Relaxed surfaces of YFe2Ge2 (I4/mmm)

Miller indices refer to the conventional cell with roughly a = 4.0 Å, c = 10.4 Å. A slab's termination, or an adsorbate's site, needn't be the most stable one. Unless it was free, the lattice is the bulk crystal's, which may come from another functional.

A (103) slab (8 Fe, 8 Ge and 4 Y atoms, net moment 20.9 μB), relaxed in r2SCAN:
20
Lattice="3.9195 0 0 -1.9597 8.0093 0 0 0 24.616" pbc="T T F"
Ge 0 7.179 7.776
Fe 1.96 1.509 8.121
Y 1.96 5.127 8.372
Ge 0 2.843 8.539
Fe 0 0.274 9.022
Fe 0 7.006 10.283
Ge 0 4.521 10.548
Y 1.96 2.257 10.972
Ge 1.96 7.961 11.426
Fe 1.96 5.537 11.634
Fe 0 4.105 12.982
Ge 0 1.682 13.19
Y 0 7.386 13.644
Ge 1.96 5.121 14.068
Fe 1.96 2.637 14.333
Fe 0 1.359 15.594
Ge 1.96 6.8 16.077
Y 0 4.516 16.244
Fe 1.96 0.124 16.495
Ge 1.96 2.464 16.84

A (001) slab (8 Fe, 8 Ge and 4 Y atoms, net moment 20.8 μB), relaxed in r2SCAN:
20
Lattice="3.9195 0 0 0 7.8389 0 0 0 26.1783" pbc="T T F"
Y 0 0 8.003
Ge 1.96 1.976 8.809
Ge 1.96 5.862 8.809
Fe 0 1.98 10.347
Fe 1.96 3.919 10.323
Fe 0 5.859 10.347
Fe 1.96 0 10.425
Ge 0 0 11.84
Ge 0 3.919 11.837
Y 1.96 1.969 13.089
Y 1.96 5.87 13.089
Ge 0 0 14.339
Ge 0 3.919 14.341
Fe 1.96 0 15.754
Fe 0 1.98 15.832
Fe 0 5.859 15.832
Fe 1.96 3.919 15.855
Ge 1.96 1.976 17.37
Ge 1.96 5.862 17.37
Y 0 0 18.175

A (105) slab (24 Fe, 24 Ge and 12 Y atoms, net moment 62.2 μB), relaxed in r2SCAN:
60
Lattice="7.8389 0 0 -1.9597 11.207 0 0 0 26.7135" pbc="T T F"
Y 0.001 0.209 7.839
Ge 2.057 2.161 7.814
Ge 5.78 2.158 7.817
Fe 1.96 4.423 8.5
Fe 5.877 4.42 8.504
Fe 0.001 3.026 9.17
Fe 3.917 3.016 9.165
Ge -0.002 5.605 9.231
Ge 3.92 5.601 9.263
Ge 0.003 10.048 9.486
Ge 3.916 10.048 9.484
Y 1.961 7.844 9.643
Y 5.878 7.858 9.667
Fe 1.959 1.24 10.077
Fe 5.88 1.237 10.079
Fe 1.959 10.78 10.901
Fe 5.879 10.805 10.949
Ge 3.92 2.004 11.348
Ge -0.001 2.026 11.37
Y 1.96 4.36 11.464
Y 5.879 4.364 11.464
Ge 0.003 6.701 11.583
Ge 3.916 6.708 11.59
Fe 0.008 9.177 11.858
Fe 3.912 9.184 11.857
Fe 1.957 7.396 12.902
Fe 5.881 7.377 12.901
Ge 1.959 9.822 13.198
Ge 5.88 9.799 13.182
Y 1.957 0.926 13.356
Y 5.882 0.926 13.358
Ge 3.92 3.238 13.515
Ge -0.001 3.261 13.531
Fe -0.002 5.683 13.812
Fe 3.922 5.663 13.812
Fe 1.967 3.876 14.857
Fe 5.871 3.883 14.855
Ge 1.963 6.351 15.123
Ge 5.876 6.359 15.13
Y 0.001 8.695 15.249
Y 3.919 8.7 15.249
Ge 5.88 11.033 15.343
Ge 1.959 11.056 15.366
Fe 0 2.254 15.764
Fe 3.92 2.28 15.812
Fe 1.959 0.615 16.634
Fe 5.88 0.613 16.637
Y 0.001 5.202 17.047
Y 3.918 5.216 17.07
Ge 1.963 3.011 17.229
Ge 5.876 3.011 17.227
Ge 1.959 7.459 17.45
Ge 5.882 7.455 17.483
Fe 1.963 10.044 17.549
Fe 5.878 10.034 17.544
Fe 0.002 8.64 18.209
Fe 3.919 8.637 18.213
Y -0.001 1.644 18.874
Ge 0.099 10.902 18.896
Ge 3.822 10.898 18.9

A (102) slab (28 Fe, 28 Ge and 14 Y atoms, net moment 71.8 μB), relaxed in r2SCAN:
70
Lattice="3.9195 0 0 0 26.8169 0 0 0 26.4295" pbc="T T F"
Y 0 26.81 8
Fe 0 9.775 8.22
Fe 0 23.219 8.231
Ge 0 7.425 8.304
Ge 0 20.873 8.31
Ge 1.96 24.627 8.259
Ge 1.96 11.105 8.442
Y 1.96 5.552 9.234
Fe 1.96 8.72 9.338
Y 1.96 19.022 9.319
Fe 1.96 22.212 9.304
Fe 1.96 2.009 9.557
Fe 1.96 15.508 9.708
Ge 0 3.39 9.766
Ge 1.96 13.166 9.781
Ge 0 16.844 9.913
Ge 1.96 26.496 10.087
Fe 0 1.045 10.795
Fe 0 7.798 10.791
Y 0 11.105 10.837
Fe 0 14.411 10.83
Fe 0 21.209 10.809
Y 0 24.447 10.909
Ge 0 5.409 11.481
Ge 0 18.841 11.584
Ge 1.96 8.958 11.762
Ge 1.96 22.326 11.766
Y 1.96 3.291 12.338
Fe 1.96 13.388 12.281
Fe 1.96 6.61 12.37
Y 1.96 16.668 12.407
Fe 1.96 20.01 12.482
Fe 1.96 26.704 12.494
Ge 1.96 11.047 13.141
Ge 0 1.148 13.224
Ge 1.96 24.353 13.206
Ge 0 14.454 13.288
Fe 0 5.491 13.948
Fe 0 25.614 13.936
Y 0 8.833 14.022
Fe 0 12.113 14.148
Fe 0 18.891 14.059
Y 0 22.21 14.091
Ge 0 3.175 14.663
Ge 0 16.543 14.668
Ge 1.96 6.66 14.845
Ge 1.96 20.092 14.949
Y 1.96 1.055 15.52
Fe 1.96 4.292 15.62
Fe 1.96 11.09 15.6
Y 1.96 14.396 15.593
Fe 1.96 17.704 15.639
Fe 1.96 24.456 15.635
Ge 0 25.822 16.343
Ge 1.96 8.657 16.517
Ge 0 12.335 16.649
Fe 0 9.993 16.721
Ge 1.96 22.111 16.664
Fe 0 23.492 16.872
Fe 0 3.289 17.125
Y 0 6.479 17.11
Fe 0 16.782 17.092
Y 0 19.95 17.195
Ge 0 14.397 17.988
Ge 1.96 4.628 18.119
Ge 1.96 18.077 18.126
Ge 0 0.874 18.17
Fe 1.96 2.282 18.199
Fe 1.96 15.726 18.21
Y 1.96 25.508 18.43
